Relaxed structures from a DFT study of an adlayer of CoCp on Si-terminated CoSi2(111)

They can include metastable forms and reference structures, such as a clean host or a free molecule. Learned potentials proposed many of the starting structures, and made any amorphous part.

A slab (C5Co37H5Si72), relaxed in rev-vdW-DF2 with the first 54 atoms held:
119
Lattice="11.3475 0 0 -5.6737 9.8272 0 0 0 30" pbc="T T F"
Si 0 2.184 6
Si 3.783 2.184 6
Si 7.565 2.184 6
Si -1.891 5.46 6
Si 1.891 5.46 6
Si 5.674 5.46 6
Si -3.782 8.735 6
Si 0 8.735 6
Si 3.783 8.735 6
Co 1.891 1.092 6.772
Co 5.674 1.092 6.772
Co 9.456 1.092 6.772
Co 0 4.368 6.772
Co 3.783 4.368 6.772
Co 7.565 4.368 6.772
Co -1.891 7.643 6.772
Co 1.891 7.643 6.772
Co 5.674 7.643 6.772
Si 0 0 7.544
Si 3.783 0 7.544
Si 7.565 0 7.544
Si -1.891 3.276 7.544
Si 1.891 3.276 7.544
Si 5.674 3.276 7.544
Si -3.783 6.552 7.544
Si 0 6.552 7.544
Si 3.783 6.552 7.544
Si 1.891 1.092 9.088
Si 5.674 1.092 9.088
Si 9.456 1.092 9.088
Si 0 4.368 9.088
Si 3.783 4.368 9.088
Si 7.565 4.368 9.088
Si -1.891 7.643 9.088
Si 1.891 7.643 9.088
Si 5.674 7.643 9.088
Co 0 0 9.861
Co 3.783 0 9.861
Co 7.565 0 9.861
Co -1.891 3.276 9.861
Co 1.891 3.276 9.861
Co 5.674 3.276 9.861
Co -3.783 6.552 9.861
Co 0 6.552 9.861
Co 3.783 6.552 9.861
Si 0 2.184 10.633
Si 3.783 2.184 10.633
Si 7.565 2.184 10.633
Si -1.891 5.46 10.633
Si 1.891 5.46 10.633
Si 5.674 5.46 10.633
Si -3.782 8.735 10.633
Si 0 8.735 10.633
Si 3.783 8.735 10.633
Si -1.865 3.254 12.188
Si 1.918 3.26 12.189
Si 5.702 3.26 12.189
Si -3.762 6.54 12.187
Si 0.033 6.54 12.188
Si 3.811 6.534 12.196
Si -5.644 9.811 12.196
Si -1.864 9.811 12.189
Si 1.919 9.811 12.196
Co 0.022 2.171 12.945
Co 3.808 2.17 12.938
Co 7.593 2.171 12.946
Co -1.867 5.447 12.899
Co 1.913 5.447 12.946
Co 5.702 5.446 12.946
Co -3.756 8.718 12.947
Co 0.025 8.718 12.947
Co 3.809 8.72 12.941
Si 1.913 1.081 13.709
Si 5.692 1.081 13.708
Si 9.477 1.078 13.732
Si 0.021 4.356 13.705
Si 3.803 4.355 13.708
Si 7.584 4.354 13.708
Si -1.87 7.634 13.712
Si 1.913 7.633 13.732
Si 5.694 7.632 13.733
Si -1.873 5.45 15.144
Si 0.025 2.174 15.256
Si 3.802 2.174 15.258
Si 7.577 2.175 15.257
Si 1.91 5.444 15.257
Si 5.693 5.443 15.258
Si -3.758 8.728 15.259
Si 0.012 8.729 15.259
Si 3.803 8.723 15.254
Co 1.907 1.084 16.013
Co 5.691 1.083 16.012
Co -0.036 4.388 16.023
Co 3.799 4.359 16.011
Co 7.635 4.388 16.027
Co -1.874 7.573 16.035
Co 9.473 1.073 16.052
Co 1.915 7.638 16.051
Co 5.685 7.637 16.052
Si 9.471 3.228 16.65
Si 1.899 3.273 16.686
Si 5.691 3.274 16.685
Si 3.794 6.539 16.708
Si 0.048 6.561 16.657
Si 7.546 6.561 16.663
Si -5.656 9.823 16.709
Si -1.88 9.816 16.685
Si 1.899 9.822 16.705
Co -1.871 5.449 17.755
H -0.486 3.587 19.434
H 8.149 3.553 19.443
C 8.778 4.44 19.442
C -1.138 4.458 19.438
C -3.03 5.795 19.457
C -0.713 5.825 19.45
H 7.279 6.116 19.494
H 0.317 6.172 19.483
C -1.883 6.651 19.46
H -1.896 7.738 19.459

A slab (C10Co38H10Si72), relaxed in rev-vdW-DF2 with the first 54 atoms held:
130
Lattice="11.3475 0 0 -5.6737 9.8272 0 0 0 30" pbc="T T F"
Si 0 2.184 6
Si 3.783 2.184 6
Si 7.565 2.184 6
Si -1.891 5.46 6
Si 1.891 5.46 6
Si 5.674 5.46 6
Si -3.782 8.735 6
Si 0 8.735 6
Si 3.783 8.735 6
Co 1.891 1.092 6.772
Co 5.674 1.092 6.772
Co 9.456 1.092 6.772
Co 0 4.368 6.772
Co 3.783 4.368 6.772
Co 7.565 4.368 6.772
Co -1.891 7.643 6.772
Co 1.891 7.643 6.772
Co 5.674 7.643 6.772
Si 0 0 7.544
Si 3.783 0 7.544
Si 7.565 0 7.544
Si -1.891 3.276 7.544
Si 1.891 3.276 7.544
Si 5.674 3.276 7.544
Si -3.783 6.552 7.544
Si 0 6.552 7.544
Si 3.783 6.552 7.544
Si 1.891 1.092 9.088
Si 5.674 1.092 9.088
Si 9.456 1.092 9.088
Si 0 4.368 9.088
Si 3.783 4.368 9.088
Si 7.565 4.368 9.088
Si -1.891 7.643 9.088
Si 1.891 7.643 9.088
Si 5.674 7.643 9.088
Co 0 0 9.861
Co 3.783 0 9.861
Co 7.565 0 9.861
Co -1.891 3.276 9.861
Co 1.891 3.276 9.861
Co 5.674 3.276 9.861
Co -3.783 6.552 9.861
Co 0 6.552 9.861
Co 3.783 6.552 9.861
Si 0 2.184 10.633
Si 3.783 2.184 10.633
Si 7.565 2.184 10.633
Si -1.891 5.46 10.633
Si 1.891 5.46 10.633
Si 5.674 5.46 10.633
Si -3.782 8.735 10.633
Si 0 8.735 10.633
Si 3.783 8.735 10.633
Si -1.87 3.271 12.189
Si 1.907 3.267 12.189
Si 5.682 3.271 12.188
Si -3.767 6.533 12.182
Si 0.016 6.542 12.189
Si 3.798 6.541 12.189
Si -5.667 9.822 12.182
Si -1.869 9.822 12.182
Si 1.905 9.81 12.189
Co 7.577 2.176 12.905
Co -3.769 8.726 12.901
Co 0.012 2.176 12.954
Co 3.799 2.174 12.954
Co 1.907 5.45 12.952
Co -1.879 5.451 12.957
Co 5.69 5.45 12.956
Co 0.014 8.728 12.956
Co 3.795 8.728 12.955
Si 1.902 1.085 13.696
Si 5.683 1.085 13.724
Si 9.466 1.086 13.718
Si 0.013 4.363 13.728
Si 3.791 4.362 13.728
Si 7.575 4.363 13.724
Si -1.884 7.639 13.701
Si 1.901 7.633 13.728
Si 5.684 7.636 13.701
Si 7.569 2.181 15.149
Si -3.778 8.731 15.144
Si 0.015 2.184 15.255
Si 3.779 2.182 15.257
Si -1.883 5.467 15.26
Si 1.898 5.455 15.264
Si 5.674 5.464 15.26
Si -0.001 8.724 15.259
Si 3.789 8.721 15.257
Co 1.894 1.03 16.015
Co 9.406 1.121 16.05
Co -1.943 7.673 16.026
Co 5.728 7.672 16.026
Co 5.732 1.121 16.064
Co 7.569 4.302 16.061
Co 0.01 4.371 16.052
Co 3.78 4.367 16.051
Co 1.892 7.632 16.052
Si 3.825 0.026 16.63
Si 11.305 0.025 16.627
Si -1.853 3.295 16.65
Si 7.564 6.502 16.643
Si 1.891 3.26 16.703
Si 5.642 3.294 16.662
Si -0.012 6.557 16.704
Si 3.793 6.556 16.703
Si 1.894 9.784 16.654
Co 7.572 2.172 17.78
Co -3.788 8.742 17.756
H 0.508 0.789 19.437
H 3.196 0.831 19.439
H 5.373 8.02 19.441
C -4.522 9.74 19.434
C -3.093 9.761 19.437
H 5.668 0.902 19.474
C 7.91 0.988 19.468
C 6.574 1.501 19.484
C 8.806 2.103 19.462
H 9.891 2.058 19.452
C 6.642 2.93 19.491
C 8.024 3.3 19.475
H 5.794 3.611 19.526
H 8.422 4.311 19.469
H 7.581 6.466 19.516
C -3.777 7.552 19.468
H -1.593 8.081 19.453
C -2.63 8.407 19.457
C 6.401 8.374 19.452
H 2.518 9.765 19.482

A slab (C10Co38H10Si72), relaxed in rev-vdW-DF2 with the first 54 atoms held:
130
Lattice="11.3475 0 0 -5.6737 9.8272 0 0 0 30" pbc="T T F"
Si 0 2.184 6
Si 3.783 2.184 6
Si 7.565 2.184 6
Si -1.891 5.46 6
Si 1.891 5.46 6
Si 5.674 5.46 6
Si -3.782 8.735 6
Si 0 8.735 6
Si 3.783 8.735 6
Co 1.891 1.092 6.772
Co 5.674 1.092 6.772
Co 9.456 1.092 6.772
Co 0 4.368 6.772
Co 3.783 4.368 6.772
Co 7.565 4.368 6.772
Co -1.891 7.643 6.772
Co 1.891 7.643 6.772
Co 5.674 7.643 6.772
Si 0 0 7.544
Si 3.783 0 7.544
Si 7.565 0 7.544
Si -1.891 3.276 7.544
Si 1.891 3.276 7.544
Si 5.674 3.276 7.544
Si -3.783 6.552 7.544
Si 0 6.552 7.544
Si 3.783 6.552 7.544
Si 1.891 1.092 9.088
Si 5.674 1.092 9.088
Si 9.456 1.092 9.088
Si 0 4.368 9.088
Si 3.783 4.368 9.088
Si 7.565 4.368 9.088
Si -1.891 7.643 9.088
Si 1.891 7.643 9.088
Si 5.674 7.643 9.088
Co 0 0 9.861
Co 3.783 0 9.861
Co 7.565 0 9.861
Co -1.891 3.276 9.861
Co 1.891 3.276 9.861
Co 5.674 3.276 9.861
Co -3.783 6.552 9.861
Co 0 6.552 9.861
Co 3.783 6.552 9.861
Si 0 2.184 10.633
Si 3.783 2.184 10.633
Si 7.565 2.184 10.633
Si -1.891 5.46 10.633
Si 1.891 5.46 10.633
Si 5.674 5.46 10.633
Si -3.782 8.735 10.633
Si 0 8.735 10.633
Si 3.783 8.735 10.633
Si -1.877 3.26 12.189
Si 1.9 3.272 12.183
Si 5.697 3.271 12.182
Si -3.773 6.547 12.188
Si 0.022 6.548 12.189
Si 3.8 6.543 12.189
Si -5.657 9.817 12.189
Si -1.875 9.81 12.182
Si 1.908 9.818 12.19
Co 3.798 2.176 12.901
Co -1.877 5.453 12.905
Co 0.013 2.177 12.954
Co 7.579 2.177 12.957
Co 1.904 5.453 12.953
Co 5.692 5.45 12.955
Co -3.764 8.726 12.956
Co 0.013 8.727 12.959
Co 3.799 8.726 12.952
Si 1.903 1.086 13.699
Si 5.682 1.088 13.704
Si 9.467 1.082 13.728
Si 0.011 4.362 13.717
Si 3.795 4.362 13.698
Si 7.575 4.361 13.724
Si -1.88 7.639 13.728
Si 1.906 7.64 13.729
Si 5.684 7.638 13.728
Si 3.789 2.181 15.145
Si -1.887 5.458 15.15
Si 0.009 2.17 15.255
Si 7.564 2.172 15.261
Si 1.907 5.461 15.255
Si 5.672 5.458 15.259
Si -3.78 8.739 15.261
Si 0.009 8.743 15.263
Si 3.791 8.731 15.265
Co 1.947 1.121 16.02
Co 5.622 1.123 16.032
Co 3.786 4.308 16.018
Co -0.049 4.397 16.047
Co 9.46 1.081 16.052
Co 7.625 4.397 16.061
Co -1.886 7.578 16.069
Co 1.902 7.647 16.053
Co 5.675 7.644 16.052
Si 9.46 3.232 16.648
Si 1.849 3.302 16.623
Si 5.717 3.303 16.639
Si -1.892 9.779 16.643
Si 0.014 0.007 16.704
Si 7.556 0.006 16.705
Si 3.785 6.538 16.702
Si 0.04 6.57 16.655
Si 7.535 6.568 16.667
Co 3.776 2.197 17.76
Co -1.874 5.446 17.783
H 1.452 2.079 19.43
C 2.537 2.151 19.44
H -0.717 3.417 19.442
C 3.311 3.355 19.434
H 2.923 4.371 19.411
C 3.442 1.045 19.467
H 5.692 0.974 19.48
C 4.777 1.561 19.476
C 4.693 2.99 19.457
H 5.529 3.686 19.486
H 7.952 3.715 19.467
C -1.249 4.365 19.456
C 8.677 4.525 19.477
C -0.657 5.667 19.468
C -2.961 5.926 19.503
H 0.407 5.891 19.476
H 7.397 6.376 19.546
C -1.715 6.629 19.495
H -1.587 7.708 19.492
H -2.521 9.824 19.503

A slab (C10Co38H10Si72), relaxed in rev-vdW-DF2 with the first 54 atoms held:
130
Lattice="11.3475 0 0 -5.6737 9.8272 0 0 0 30" pbc="T T F"
Si 0 2.184 6
Si 3.783 2.184 6
Si 7.565 2.184 6
Si -1.891 5.46 6
Si 1.891 5.46 6
Si 5.674 5.46 6
Si -3.782 8.735 6
Si 0 8.735 6
Si 3.783 8.735 6
Co 1.891 1.092 6.772
Co 5.674 1.092 6.772
Co 9.456 1.092 6.772
Co 0 4.368 6.772
Co 3.783 4.368 6.772
Co 7.565 4.368 6.772
Co -1.891 7.643 6.772
Co 1.891 7.643 6.772
Co 5.674 7.643 6.772
Si 0 0 7.544
Si 3.783 0 7.544
Si 7.565 0 7.544
Si -1.891 3.276 7.544
Si 1.891 3.276 7.544
Si 5.674 3.276 7.544
Si -3.783 6.552 7.544
Si 0 6.552 7.544
Si 3.783 6.552 7.544
Si 1.891 1.092 9.088
Si 5.674 1.092 9.088
Si 9.456 1.092 9.088
Si 0 4.368 9.088
Si 3.783 4.368 9.088
Si 7.565 4.368 9.088
Si -1.891 7.643 9.088
Si 1.891 7.643 9.088
Si 5.674 7.643 9.088
Co 0 0 9.861
Co 3.783 0 9.861
Co 7.565 0 9.861
Co -1.891 3.276 9.861
Co 1.891 3.276 9.861
Co 5.674 3.276 9.861
Co -3.783 6.552 9.861
Co 0 6.552 9.861
Co 3.783 6.552 9.861
Si 0 2.184 10.633
Si 3.783 2.184 10.633
Si 7.565 2.184 10.633
Si -1.891 5.46 10.633
Si 1.891 5.46 10.633
Si 5.674 5.46 10.633
Si -3.782 8.735 10.633
Si 0 8.735 10.633
Si 3.783 8.735 10.633
Si -1.869 3.273 12.189
Si 1.909 3.267 12.189
Si 5.683 3.272 12.188
Si -3.766 6.534 12.182
Si 0.017 6.542 12.189
Si 3.799 6.542 12.189
Si -5.665 9.823 12.182
Si -1.868 9.823 12.182
Si 1.905 9.811 12.189
Co 7.578 2.178 12.905
Co -3.767 8.727 12.901
Co 0.013 2.178 12.953
Co 3.801 2.175 12.954
Co -1.878 5.452 12.959
Co 1.908 5.45 12.952
Co 5.692 5.45 12.956
Co 0.014 8.728 12.957
Co 3.795 8.728 12.953
Si 1.903 1.086 13.697
Si 5.684 1.085 13.723
Si 9.467 1.087 13.716
Si 0.014 4.364 13.729
Si 3.793 4.363 13.728
Si 7.576 4.364 13.728
Si -1.883 7.64 13.704
Si 1.902 7.634 13.728
Si 5.686 7.638 13.698
Si 7.569 2.183 15.15
Si -3.776 8.733 15.144
Si 0.016 2.186 15.254
Si 3.781 2.183 15.258
Si -1.882 5.468 15.263
Si 1.9 5.455 15.264
Si 5.677 5.464 15.261
Si -0.001 8.724 15.261
Si 3.791 8.721 15.255
Co 1.895 1.033 16.016
Co 9.407 1.121 16.046
Co -1.943 7.675 16.033
Co 5.73 7.673 16.019
Co 5.733 1.121 16.06
Co 7.57 4.302 16.069
Co 0.011 4.372 16.053
Co 3.784 4.369 16.052
Co 1.894 7.632 16.052
Si 3.825 0.028 16.638
Si 11.305 0.027 16.62
Si 7.564 6.504 16.644
Si 1.895 9.783 16.647
Si -1.851 3.294 16.655
Si 1.894 3.263 16.702
Si 5.643 3.293 16.666
Si -0.01 6.559 16.706
Si 3.796 6.558 16.703
Co 7.58 2.167 17.781
Co -3.794 8.751 17.757
C 1.371 0.068 19.427
H 8.71 0.117 19.436
H 0.947 1.069 19.405
H 5.233 8.553 19.42
C 6.315 8.664 19.435
H 6.035 0.448 19.456
H 3.575 0.479 19.482
C 8.19 1.072 19.452
C 6.77 1.249 19.471
C 8.797 2.367 19.467
H -1.484 2.578 19.476
C 6.496 2.652 19.501
H 5.512 3.115 19.545
C 7.75 3.341 19.496
H 7.892 4.418 19.498
H 7.007 6.534 19.503
C -4.089 7.591 19.465
H -1.839 7.599 19.483
C -2.774 8.155 19.477
C -2.908 9.58 19.454

A slab (C15Co39H15Si72), relaxed in rev-vdW-DF2 with the first 54 atoms held:
141
Lattice="11.3475 0 0 -5.6737 9.8272 0 0 0 30" pbc="T T F"
Si 0 2.184 6
Si 3.783 2.184 6
Si 7.565 2.184 6
Si -1.891 5.46 6
Si 1.891 5.46 6
Si 5.674 5.46 6
Si -3.782 8.735 6
Si 0 8.735 6
Si 3.783 8.735 6
Co 1.891 1.092 6.772
Co 5.674 1.092 6.772
Co 9.456 1.092 6.772
Co 0 4.368 6.772
Co 3.783 4.368 6.772
Co 7.565 4.368 6.772
Co -1.891 7.643 6.772
Co 1.891 7.643 6.772
Co 5.674 7.643 6.772
Si 0 0 7.544
Si 3.783 0 7.544
Si 7.565 0 7.544
Si -1.891 3.276 7.544
Si 1.891 3.276 7.544
Si 5.674 3.276 7.544
Si -3.783 6.552 7.544
Si 0 6.552 7.544
Si 3.783 6.552 7.544
Si 1.891 1.092 9.088
Si 5.674 1.092 9.088
Si 9.456 1.092 9.088
Si 0 4.368 9.088
Si 3.783 4.368 9.088
Si 7.565 4.368 9.088
Si -1.891 7.643 9.088
Si 1.891 7.643 9.088
Si 5.674 7.643 9.088
Co 0 0 9.861
Co 3.783 0 9.861
Co 7.565 0 9.861
Co -1.891 3.276 9.861
Co 1.891 3.276 9.861
Co 5.674 3.276 9.861
Co -3.783 6.552 9.861
Co 0 6.552 9.861
Co 3.783 6.552 9.861
Si 0 2.184 10.633
Si 3.783 2.184 10.633
Si 7.565 2.184 10.633
Si -1.891 5.46 10.633
Si 1.891 5.46 10.633
Si 5.674 5.46 10.633
Si -3.782 8.735 10.633
Si 0 8.735 10.633
Si 3.783 8.735 10.633
Si 3.793 -0.001 12.183
Si 11.343 0.002 12.183
Si -1.881 3.278 12.183
Si 1.893 3.266 12.183
Si 5.671 3.279 12.182
Si -3.777 6.541 12.183
Si -0.005 6.553 12.182
Si 3.792 6.554 12.183
Si 1.896 9.817 12.183
Co 7.569 2.182 12.912
Co 1.892 5.458 12.912
Co -3.779 8.732 12.912
Co 0 2.183 12.967
Co 3.784 2.181 12.96
Co -1.888 5.457 12.968
Co 5.678 5.461 12.965
Co 0.004 8.732 12.965
Co 3.785 8.733 12.969
Si 1.89 1.089 13.712
Si 5.676 1.092 13.711
Si 9.452 1.094 13.72
Si 0.001 4.369 13.721
Si 3.779 4.37 13.707
Si 7.565 4.366 13.717
Si -1.894 7.645 13.716
Si 1.891 7.64 13.721
Si 5.676 7.646 13.72
Si 7.559 2.189 15.154
Si 1.88 5.464 15.154
Si -3.789 8.737 15.153
Si -0.012 2.188 15.262
Si 3.774 2.187 15.252
Si -1.898 5.463 15.265
Si 5.669 5.469 15.259
Si -0.004 8.736 15.261
Si 3.774 8.74 15.265
Co 1.882 1.03 16.049
Co 5.722 1.13 16.048
Co 3.718 4.405 16.04
Co 9.387 1.131 16.068
Co 7.555 4.308 16.059
Co 0.049 4.404 16.066
Co 1.883 7.579 16.068
Co -1.954 7.68 16.056
Co 5.725 7.685 16.068
Si 3.826 0.036 16.638
Si 1.885 3.219 16.639
Si 5.61 3.31 16.634
Si 3.828 6.583 16.646
Si 11.29 0.038 16.653
Si -1.854 3.311 16.662
Si 7.559 6.501 16.659
Si -0.056 6.581 16.664
Si 1.878 9.774 16.654
Co 7.532 2.189 17.785
Co 1.906 5.444 17.785
Co -3.781 8.752 17.783
H 3.091 0.927 19.448
H 5.193 2.08 19.434
H 2.909 3.32 19.433
H 4.236 5.673 19.449
H -1.511 8.275 19.447
H 0.403 0.689 19.496
H 9.414 0.925 19.514
C 7.171 1.018 19.48
C 8.508 1.525 19.51
C 6.278 2.134 19.458
C 8.441 2.954 19.506
C 7.061 3.329 19.473
H -2.063 3.64 19.549
H 0.258 3.846 19.478
C 2.455 4.307 19.451
H 6.673 4.345 19.454
C 1.053 4.587 19.489
C 3.155 5.552 19.459
C 0.885 6.006 19.523
H -3.54 6.482 19.541
C 2.184 6.603 19.502
C -3.646 7.564 19.5
H 2.401 7.668 19.502
H 5.471 7.869 19.504
C 6.471 8.296 19.504
C -2.573 8.508 19.471
C -4.561 9.691 19.482
C -3.138 9.82 19.461
H 1.205 9.798 19.496
H -0.064 6.532 19.584

A slab (C15Co39H15Si72), relaxed in rev-vdW-DF2 with the first 54 atoms held:
141
Lattice="11.3475 0 0 -5.6737 9.8272 0 0 0 30" pbc="T T F"
Si 0 2.184 6
Si 3.783 2.184 6
Si 7.565 2.184 6
Si -1.891 5.46 6
Si 1.891 5.46 6
Si 5.674 5.46 6
Si -3.782 8.735 6
Si 0 8.735 6
Si 3.783 8.735 6
Co 1.891 1.092 6.772
Co 5.674 1.092 6.772
Co 9.456 1.092 6.772
Co 0 4.368 6.772
Co 3.783 4.368 6.772
Co 7.565 4.368 6.772
Co -1.891 7.643 6.772
Co 1.891 7.643 6.772
Co 5.674 7.643 6.772
Si 0 0 7.544
Si 3.783 0 7.544
Si 7.565 0 7.544
Si -1.891 3.276 7.544
Si 1.891 3.276 7.544
Si 5.674 3.276 7.544
Si -3.783 6.552 7.544
Si 0 6.552 7.544
Si 3.783 6.552 7.544
Si 1.891 1.092 9.088
Si 5.674 1.092 9.088
Si 9.456 1.092 9.088
Si 0 4.368 9.088
Si 3.783 4.368 9.088
Si 7.565 4.368 9.088
Si -1.891 7.643 9.088
Si 1.891 7.643 9.088
Si 5.674 7.643 9.088
Co 0 0 9.861
Co 3.783 0 9.861
Co 7.565 0 9.861
Co -1.891 3.276 9.861
Co 1.891 3.276 9.861
Co 5.674 3.276 9.861
Co -3.783 6.552 9.861
Co 0 6.552 9.861
Co 3.783 6.552 9.861
Si 0 2.184 10.633
Si 3.783 2.184 10.633
Si 7.565 2.184 10.633
Si -1.891 5.46 10.633
Si 1.891 5.46 10.633
Si 5.674 5.46 10.633
Si -3.782 8.735 10.633
Si 0 8.735 10.633
Si 3.783 8.735 10.633
Si 3.792 -0.001 12.183
Si 11.341 0.001 12.183
Si -1.883 3.278 12.182
Si 1.891 3.266 12.183
Si 5.67 3.279 12.182
Si 7.569 6.542 12.182
Si -0.006 6.554 12.182
Si 3.79 6.555 12.183
Si 1.894 9.817 12.183
Co 7.568 2.182 12.912
Co 1.891 5.459 12.912
Co -3.781 8.731 12.912
Co -0.001 2.183 12.966
Co 3.783 2.18 12.96
Co -1.889 5.458 12.966
Co 5.676 5.461 12.963
Co 0.003 8.733 12.967
Co 3.782 8.734 12.969
Si 1.889 1.088 13.711
Si 5.675 1.093 13.713
Si 9.45 1.094 13.72
Si 0 4.369 13.718
Si 3.777 4.37 13.706
Si 7.564 4.366 13.714
Si -1.895 7.645 13.717
Si 1.889 7.64 13.722
Si 5.674 7.646 13.719
Si 7.556 2.189 15.153
Si 1.879 5.465 15.153
Si -3.79 8.737 15.153
Si -0.014 2.188 15.26
Si 3.772 2.185 15.252
Si -1.899 5.464 15.263
Si 5.666 5.47 15.257
Si -0.006 8.737 15.263
Si 3.77 8.741 15.265
Co 1.88 1.029 16.048
Co 3.716 4.404 16.038
Co 5.72 1.13 16.052
Co 9.384 1.131 16.067
Co 7.553 4.31 16.052
Co 0.047 4.404 16.062
Co 1.881 7.579 16.071
Co -1.956 7.681 16.06
Co 5.721 7.684 16.064
Si 3.823 0.036 16.642
Si 11.286 0.037 16.647
Si 1.883 3.217 16.635
Si 5.61 3.312 16.629
Si 3.826 6.582 16.647
Si -1.856 3.313 16.656
Si 7.556 6.501 16.657
Si -0.058 6.581 16.664
Si 1.876 9.774 16.66
Co 7.532 2.201 17.782
Co 1.9 5.437 17.782
Co -3.794 8.752 17.782
H 5.209 1.957 19.432
H 2.946 3.328 19.423
C 2.467 4.304 19.446
H 6.533 4.315 19.43
H 0.448 0.751 19.475
H 3.142 0.878 19.459
C 7.253 1.03 19.493
H 9.497 1.088 19.521
C 8.553 1.626 19.512
C 6.287 2.083 19.458
C 8.39 3.047 19.49
C 6.989 3.329 19.456
H -2.161 3.788 19.52
H 0.28 3.792 19.461
C 1.059 4.551 19.478
C 3.138 5.565 19.462
H 4.215 5.713 19.458
C 0.858 5.965 19.518
H -3.67 6.477 19.544
C 2.143 6.593 19.505
C -3.728 7.562 19.501
H 2.336 7.662 19.51
H 5.405 7.962 19.482
H -1.565 8.183 19.468
C 6.422 8.345 19.491
C -2.615 8.46 19.482
C -4.551 9.726 19.471
C -3.125 9.795 19.465
H 1.356 9.794 19.525
H -0.103 6.469 19.576

A slab (C20Co40H20Si72), relaxed in rev-vdW-DF2 with the first 54 atoms held:
152
Lattice="11.3475 0 0 -5.6737 9.8272 0 0 0 30" pbc="T T F"
Si 0 2.184 6
Si 3.783 2.184 6
Si 7.565 2.184 6
Si -1.891 5.46 6
Si 1.891 5.46 6
Si 5.674 5.46 6
Si -3.782 8.735 6
Si 0 8.735 6
Si 3.783 8.735 6
Co 1.891 1.092 6.772
Co 5.674 1.092 6.772
Co 9.456 1.092 6.772
Co 0 4.368 6.772
Co 3.783 4.368 6.772
Co 7.565 4.368 6.772
Co -1.891 7.643 6.772
Co 1.891 7.643 6.772
Co 5.674 7.643 6.772
Si 0 0 7.544
Si 3.783 0 7.544
Si 7.565 0 7.544
Si -1.891 3.276 7.544
Si 1.891 3.276 7.544
Si 5.674 3.276 7.544
Si -3.783 6.552 7.544
Si 0 6.552 7.544
Si 3.783 6.552 7.544
Si 1.891 1.092 9.088
Si 5.674 1.092 9.088
Si 9.456 1.092 9.088
Si 0 4.368 9.088
Si 3.783 4.368 9.088
Si 7.565 4.368 9.088
Si -1.891 7.643 9.088
Si 1.891 7.643 9.088
Si 5.674 7.643 9.088
Co 0 0 9.861
Co 3.783 0 9.861
Co 7.565 0 9.861
Co -1.891 3.276 9.861
Co 1.891 3.276 9.861
Co 5.674 3.276 9.861
Co -3.783 6.552 9.861
Co 0 6.552 9.861
Co 3.783 6.552 9.861
Si 0 2.184 10.633
Si 3.783 2.184 10.633
Si 7.565 2.184 10.633
Si -1.891 5.46 10.633
Si 1.891 5.46 10.633
Si 5.674 5.46 10.633
Si -3.782 8.735 10.633
Si 0 8.735 10.633
Si 3.783 8.735 10.633
Si 7.59 0.004 12.189
Si -1.877 3.263 12.168
Si 1.905 3.253 12.177
Si 5.688 3.267 12.169
Si -0.001 6.525 12.189
Si 3.801 6.526 12.195
Si 7.574 6.532 12.17
Si -5.654 9.818 12.177
Si -1.888 9.816 12.178
Co 0.001 2.179 12.938
Co 3.805 2.178 12.935
Co -3.778 8.706 12.938
Co 0.007 8.731 12.924
Co 7.584 2.207 12.964
Co -1.907 5.422 12.969
Co 1.888 5.417 12.963
Co 5.707 5.432 12.967
Co 3.818 8.73 12.958
Si 1.903 7.627 13.648
Si 1.903 1.078 13.656
Si 5.68 1.091 13.693
Si 9.469 1.087 13.71
Si -0.007 4.343 13.737
Si 3.792 4.348 13.717
Si -1.89 7.633 13.682
Si 5.694 7.625 13.732
Si 7.567 4.36 13.779
Si -0.004 2.168 15.224
Si 3.786 2.187 15.232
Si 7.568 2.231 15.223
Si -1.938 5.422 15.23
Si 5.704 5.424 15.238
Si -3.79 8.713 15.237
Si -0.009 8.737 15.194
Si 3.834 8.74 15.247
Si 1.872 5.388 15.254
Co 1.903 1.072 15.926
Co 1.896 7.622 15.939
Co 5.715 1.134 16.022
Co 9.43 1.116 16.043
Co 3.808 4.345 16.05
Co -1.893 7.595 15.993
Co -0.085 4.341 16.106
Co 5.711 7.586 16.089
Co 7.559 4.362 16.388
Si 0.056 6.576 16.534
Si 3.733 6.565 16.513
Si 1.882 9.744 16.502
Si -1.863 9.812 16.534
Si 0.044 0.002 16.721
Si 1.886 3.217 16.718
Si 9.456 3.222 16.813
Si 5.631 3.256 16.811
Si -3.76 6.586 16.802
Co 7.544 1.794 17.87
Co 5.274 5.57 17.907
Co -1.654 5.792 17.891
Co 0.9 1.655 18.191
H 3.584 1.621 18.817
H -3.471 9.12 18.835
H 1.186 8.986 18.947
H 3.771 9.814 18.94
H 2.702 5.032 18.962
H 0.932 6.523 19.027
H 3.5 7.606 18.96
H -1.092 8.325 19.126
C 7.214 0.157 19.191
C 8.58 0.579 19.222
C -0.111 6.303 19.243
C 4.12 6.751 19.215
C 1.871 0.232 19.276
C 2.612 1.464 19.278
C 3.686 5.388 19.252
C -1.172 7.26 19.327
H -0.107 4.083 19.52
C -0.657 5.017 19.548
C 6.405 1.266 19.585
C 8.609 1.941 19.646
C 5.493 6.779 19.607
H 5.325 1.249 19.685
C 4.783 4.584 19.69
C -2.357 6.57 19.716
H 6.109 7.668 19.67
H 9.509 2.529 19.766
C 0.625 0.473 19.94
C 7.268 2.352 19.895
C 1.822 2.45 19.947
H 4.75 3.511 19.852
C -2.036 5.19 19.864
C 5.888 5.452 19.93
H -3.314 7.039 19.913
H 2.115 3.472 20.165
H 8.639 4.403 20.172
H 5.523 9.573 20.154
C 0.599 1.838 20.337
H 6.946 3.309 20.276
H 6.859 5.179 20.316
H -0.189 2.312 20.916
